Relaxed surfaces of TaBO4 (I41/amd)

Miller indices refer to the conventional cell with roughly a = 6.2 Å, c = 5.5 Å. A slab's termination, or an adsorbate's site, needn't be the most stable one. Unless it was free, the lattice is the bulk crystal's, which may come from another functional.

A (101) slab (6 B, 24 O and 6 Ta atoms), relaxed in r2SCAN:
36
Lattice="5.1841 0 0 -1.449 4.9775 0 0 0 26.2117" pbc="T T F"
O 1.472 0.84 7.471
B 2.518 0.056 7.81
O 3.778 3 7.926
O 3.846 0.442 8.099
O 1.069 3.65 8.099
Ta 0.09 1.878 8.521
Ta 2.81 3.727 9.438
O 0.388 0.254 9.819
O 1.732 2.045 9.819
O 4.373 2.553 10.165
B 1.587 0.754 10.542
O 1.308 4.854 10.488
B 4.179 2.699 11.613
O 3.008 3.578 11.553
O 1.433 0.87 11.989
O 4.016 1.434 12.318
O 0.164 3.209 12.318
Ta 1.6 4.635 12.562
Ta 0.461 1.599 13.65
O 1.897 3.024 13.893
O 3.229 4.799 13.893
O 2.077 0.386 14.222
B 3.066 3.534 14.598
O 4.237 2.656 14.659
B 1.923 0.502 15.669
O 0.753 1.38 15.723
O 2.872 3.68 16.047
O 3.122 1.002 16.392
O 0.329 4.189 16.392
Ta 4.435 2.507 16.773
Ta 1.971 4.356 17.69
O 4.848 0.814 18.113
O 0.992 2.584 18.113
O 3.467 3.233 18.286
B 0.992 1.201 18.402
O 2.038 0.416 18.74

A (112) slab (10 B, 40 O and 10 Ta atoms), relaxed in r2SCAN:
60
Lattice="5.1841 0 0 0 8.8007 0 0 0 26.397" pbc="T T F"
O 2.787 0.268 7.484
O 0.195 8.533 7.484
O 0.364 2.479 8.09
O 2.956 6.322 8.09
Ta 4.316 0.955 8.504
Ta 1.724 7.845 8.504
B 1.411 2.972 8.778
B 4.003 5.829 8.778
O 2.719 2.497 8.882
O 0.127 6.304 8.882
O 0.66 0.295 9.732
O 1.343 4.008 9.746
O 3.935 4.793 9.746
O 3.252 8.505 9.732
O 4.471 1.905 10.462
O 1.879 6.896 10.462
Ta 3.062 3.286 10.844
Ta 0.47 5.515 10.844
B 0.442 1.113 10.907
B 3.035 7.688 10.907
O 1.633 1.9 11.29
O 4.225 6.9 11.29
O 4.649 4.1 11.947
O 2.057 4.701 11.947
O 0.273 0.346 12.134
O 2.865 8.455 12.134
O 3.328 2.534 12.79
O 0.736 6.267 12.79
Ta 1.908 1.112 13.198
B 4.5 3.32 13.198
B 1.908 5.481 13.198
Ta 4.5 7.689 13.198
O 0.488 2.534 13.607
O 3.081 6.267 13.607
O 3.543 0.346 14.263
O 0.951 8.455 14.263
O 4.351 4.1 14.45
O 1.759 4.701 14.45
O 2.183 1.9 15.107
O 4.775 6.9 15.107
B 3.374 1.113 15.49
B 0.782 7.688 15.49
Ta 0.754 3.286 15.553
Ta 3.346 5.515 15.553
O 4.529 1.905 15.935
O 1.937 6.896 15.935
O 3.156 0.295 16.665
O 2.473 4.008 16.651
O 5.065 4.793 16.651
O 0.564 8.505 16.665
O 1.097 2.497 17.515
O 3.689 6.304 17.515
B 2.405 2.972 17.619
B 4.997 5.829 17.619
Ta 4.684 0.955 17.893
Ta 2.092 7.845 17.893
O 3.452 2.479 18.307
O 0.86 6.322 18.307
O 1.029 0.268 18.913
O 3.621 8.533 18.913
